Relaxed point defects in YHf2N4 (I-42d)

Each is one defect in a periodic cell, named by the atoms that it adds and removes. Nearby atoms may have rearranged, and its site needn't be the most stable one. Unless it was free, the lattice is the bulk crystal's, which may come from another functional.

One N vacancy (Hf16N31Y8), relaxed in r2SCAN:
55
Lattice="-6.8148 6.8148 0 6.8148 6.8148 0 0 -6.8148 -6.9775" pbc="T T T"
Y 0.024 -0.045 -6.973
N -4.581 -0.477 -6.502
N 2.27 -0.497 -6.484
N -2.194 0.475 -6.484
N 4.598 0.477 -6.463
Hf -4.075 1.664 -6.23
Hf -2.639 -1.694 -6.076
Hf 4.147 -1.704 -6.088
Hf 2.656 1.72 -6.117
N 2.274 -2.865 -5.758
N -2.253 2.843 -5.664
N 4.629 2.926 -5.692
N 2.267 3.878 -5.695
Y 0.096 -3.423 -5.196
Y 0.017 3.443 -5.227
N -0.438 -1.229 -4.751
N -0.378 5.802 -4.758
N 0.495 1.183 -4.749
Hf 1.726 -0.731 -4.355
Hf -1.513 0.764 -4.38
N -5.09 1.421 -4.355
Hf 1.726 6.038 -4.354
Hf 4.966 0.764 -4.328
N 2.957 1.183 -3.959
N -2.925 5.586 -3.957
N 3.829 5.802 -3.949
Y -3.459 3.392 -3.512
Y 3.435 3.443 -3.481
N 5.705 2.842 -3.044
N -1.177 2.926 -3.017
N -5.636 3.95 -2.95
N 1.184 3.878 -3.013
Hf -0.694 -1.704 -2.62
Hf 0.797 1.72 -2.591
Hf -0.724 5.121 -2.631
Hf 0.714 8.479 -2.478
N 1.181 -0.497 -2.224
N -1.145 0.476 -2.245
N 1.218 6.338 -2.206
N -1.169 7.291 -2.224
Y -3.387 6.77 -1.735
Y 3.462 6.757 -1.681
N 2.929 2.228 -1.305
N 3.932 4.549 -1.261
N 2.948 8.997 -1.315
N -2.915 4.572 -1.22
Hf -1.682 2.673 -0.866
Hf 1.714 4.146 -0.879
Hf -1.681 9.482 -0.865
Hf 1.738 10.961 -0.851
N -0.448 4.572 -0.511
N -0.48 11.365 -0.469
N 0.504 2.183 -0.416
N 0.523 9.043 -0.425
Y 6.805 6.758 -0.049
